Relaxed structures from a DFT study of the reaction Zr* + HfCl4(g) → [1 Hf in Zr's place]* + ZrCl4(g) at a top Zr atom (originally bonded to 6 O) on bare monoclinic ZrO2(-111)

They can include metastable forms and reference structures, such as a clean host or a free molecule. Learned potentials proposed many of the starting structures, and made any amorphous part.

A slab (HfO72Zr35), relaxed in r2SCAN+rVV10 with the first 36 atoms held:
108
Lattice="11.9703 0 0 -4.9808 11.1149 0 0 0 27.5" pbc="T T F"
O 8.003 3.232 6
O 2.352 6.937 6
O -3.298 10.642 6
O 10.682 0.442 6.446
O 5.031 4.147 6.446
O -0.619 7.852 6.446
O 4.436 0.532 6.537
O -1.214 4.237 6.537
O 5.106 7.942 6.537
O 8.232 0.659 6.926
Zr 9.528 2.347 6.899
O 2.582 4.364 6.926
Zr 3.877 6.052 6.899
O -3.069 8.069 6.926
Zr -1.773 9.757 6.899
O 1.8 2.027 7.142
O 8.12 5.732 7.142
O 2.47 9.437 7.142
Zr 3.832 2.599 7.155
Zr -1.819 6.304 7.155
Zr 4.501 10.009 7.155
Zr 6.307 0.128 7.431
Zr 0.589 0.353 7.428
Zr 0.657 3.833 7.431
Zr 6.909 4.058 7.428
Zr 6.976 7.538 7.431
Zr 1.258 7.763 7.428
O 5.876 2.143 7.948
O 0.226 5.848 7.948
O 6.546 9.553 7.948
O -0.562 2.257 8.149
O 5.758 5.962 8.149
O 0.108 9.667 8.149
O 8.593 3.098 8.498
O 2.943 6.803 8.498
O -2.708 10.508 8.498
O 3.774 2.952 9.139
O -1.876 6.66 9.139
O 4.444 10.363 9.14
O 6.693 0.215 9.512
O 1.043 3.92 9.51
O 7.362 7.625 9.511
O 0.24 0.3 9.738
O 6.56 4.006 9.737
O 0.911 7.712 9.738
Zr 5.541 2.068 10.05
Zr -0.109 5.772 10.049
Zr 6.212 9.477 10.049
O 4.252 0.472 10.208
O -1.4 4.178 10.201
O 4.92 7.882 10.207
Zr -0.278 2.289 10.289
Zr 6.041 5.994 10.29
Zr 0.391 9.699 10.29
Zr 8.618 3.608 10.515
Zr 2.967 7.312 10.519
Zr -2.684 11.018 10.521
O 9.737 1.72 10.599
O 4.088 5.425 10.602
O -1.562 9.131 10.601
Zr 8.449 0.125 10.76
Zr 2.797 3.828 10.758
Zr -2.851 7.535 10.759
O 1.775 1.891 11.073
O 8.097 5.596 11.07
O 2.449 9.301 11.074
O 7.298 1.979 11.299
O 1.647 5.682 11.297
O -4.003 9.385 11.299
O 4.565 2.943 11.669
O -1.084 6.653 11.668
O 5.236 10.355 11.67
O -0.266 2.798 12.306
O 6.062 6.499 12.312
O 0.413 10.198 12.314
O 8.911 3.643 12.653
O 3.246 7.343 12.66
O -2.398 11.047 12.659
O 8.116 0.052 12.865
O 2.463 3.753 12.859
O -3.185 7.455 12.863
Zr 1.423 1.848 13.392
Zr 7.686 2.068 13.376
Zr 7.752 5.544 13.38
Zr 2.031 5.766 13.378
Zr 2.1 9.247 13.384
Zr -3.613 9.474 13.379
O 0.223 0.162 13.672
Zr 4.507 3.296 13.652
O 6.544 3.869 13.661
Zr -1.142 6.992 13.653
O 0.89 7.565 13.686
Zr 5.183 10.707 13.652
O 5.759 1.533 13.88
Hf -1.199 3.549 13.885
O 0.095 5.221 13.85
Zr 5.132 7.254 13.909
O 6.427 8.942 13.878
Zr -0.519 10.959 13.91
O 9.568 1.685 14.262
O 3.902 5.362 14.272
O -1.747 9.068 14.275
O 3.308 1.75 14.364
O -2.337 5.435 14.359
O 3.979 9.16 14.361
O 0.322 2.67 14.801
O 6.658 6.369 14.807
O 1.007 10.074 14.809
